Relaxed structures: Cu3AsS4

Biaxial strain was applied to Cu3AsS4 in the (100) plane. Positive strain is tensile. The atoms and the rest of the lattice relaxed, so that the only stress is the imposed one.

Cu3AsS4 (I-42m), relaxed in r2SCAN (VASP):
{"group": "I-42m", "cell": {"a": 5.258, "c": 10.474}, "sites": [["As", "2b", 0, 0, 0.5], ["Cu", "2a", 0, 0, 0], ["Cu", "4d", 0, 0.5, 0.25], ["S", "8i", 0.2465, 0.2465, 0.3744]]}

Cu3AsS4 (I-42m), -2.4% biaxial strain in the (100) plane, relaxed in r2SCAN (VASP):
{"group": "I222", "cell": {"a": 5.132, "b": 5.411, "c": 10.222}, "sites": [["As", "2c", 0, 0, 0.5], ["Cu", "2a", 0, 0, 0], ["Cu", "4j", 0, 0.5, 0.2527], ["S", "8k", 0.2483, 0.2445, 0.6261]]}

Cu3AsS4 (I-42m), -2.4% biaxial strain in the (100) plane, relaxed in PBEsol (VASP):
{"group": "I222", "cell": {"a": 5.106, "b": 5.391, "c": 10.167}, "sites": [["As", "2c", 0, 0, 0.5], ["Cu", "2a", 0, 0, 0], ["Cu", "4j", 0, 0.5, 0.2527], ["S", "8k", 0.2472, 0.2513, 0.1277]]}

Cu3AsS4 (I-42m), -1.2% biaxial strain in the (100) plane, relaxed in r2SCAN (VASP):
{"group": "I222", "cell": {"a": 5.195, "b": 5.334, "c": 10.348}, "sites": [["As", "2c", 0, 0, 0.5], ["Cu", "2a", 0, 0, 0], ["Cu", "4j", 0, 0.5, 0.2512], ["S", "8k", 0.2472, 0.2455, 0.6258]]}

Cu3AsS4 (I-42m), -1.2% biaxial strain in the (100) plane, relaxed in PBEsol (VASP):
{"group": "I222", "cell": {"a": 5.169, "b": 5.311, "c": 10.292}, "sites": [["As", "2c", 0, 0, 0.5], ["Cu", "2a", 0, 0, 0], ["Cu", "4j", 0, 0.5, 0.2511], ["S", "8k", 0.2483, 0.2501, 0.1275]]}

Cu3AsS4 (I-42m), +1.2% biaxial strain in the (100) plane, relaxed in r2SCAN (VASP):
{"group": "I222", "cell": {"a": 5.182, "b": 5.322, "c": 10.599}, "sites": [["As", "2c", 0, 0, 0.5], ["Cu", "2a", 0, 0, 0], ["Cu", "4j", 0, 0.5, 0.2512], ["S", "8k", 0.2474, 0.2457, 0.3746]]}

Cu3AsS4 (I-42m), +1.2% biaxial strain in the (100) plane, relaxed in PBEsol (VASP):
{"group": "I222", "cell": {"a": 5.153, "b": 5.294, "c": 10.542}, "sites": [["As", "2c", 0, 0, 0.5], ["Cu", "2a", 0, 0, 0], ["Cu", "4j", 0, 0.5, 0.251], ["S", "8k", 0.248, 0.2496, 0.8728]]}

Cu3AsS4 (I-42m), +2.4% biaxial strain in the (100) plane, relaxed in r2SCAN (VASP):
{"group": "I222", "cell": {"a": 5.108, "b": 5.385, "c": 10.725}, "sites": [["As", "2c", 0, 0, 0.5], ["Cu", "2a", 0, 0, 0], ["Cu", "4j", 0, 0.5, 0.2518], ["S", "8k", 0.2481, 0.2453, 0.3748]]}

Cu3AsS4 (I-42m), +2.4% biaxial strain in the (100) plane, relaxed in PBEsol (VASP):
{"group": "I222", "cell": {"a": 5.076, "b": 5.357, "c": 10.667}, "sites": [["As", "2c", 0, 0, 0.5], ["Cu", "2a", 0, 0, 0], ["Cu", "4j", 0, 0.5, 0.2517], ["S", "8k", 0.247, 0.25, 0.873]]}

Cu3AsS4 (I-42m), +2.4% biaxial strain in the (100) plane, other dimensions held, relaxed in r2SCAN (VASP):
{"group": "I222", "cell": {"a": 5.259, "b": 5.385, "c": 10.725}, "sites": [["As", "2c", 0, 0, 0.5], ["Cu", "2a", 0, 0, 0], ["Cu", "4j", 0, 0.5, 0.2511], ["S", "8k", 0.2468, 0.2453, 0.3747]]}

Cu3AsS4 (I-42m), +2.4% biaxial strain in the (100) plane, other dimensions held, relaxed in PBEsol (VASP):
{"group": "I222", "cell": {"a": 5.232, "b": 5.357, "c": 10.667}, "sites": [["As", "2c", 0, 0, 0.5], ["Cu", "2a", 0, 0, 0], ["Cu", "4j", 0, 0.5, 0.2507], ["S", "8k", 0.248, 0.2492, 0.8727]]}
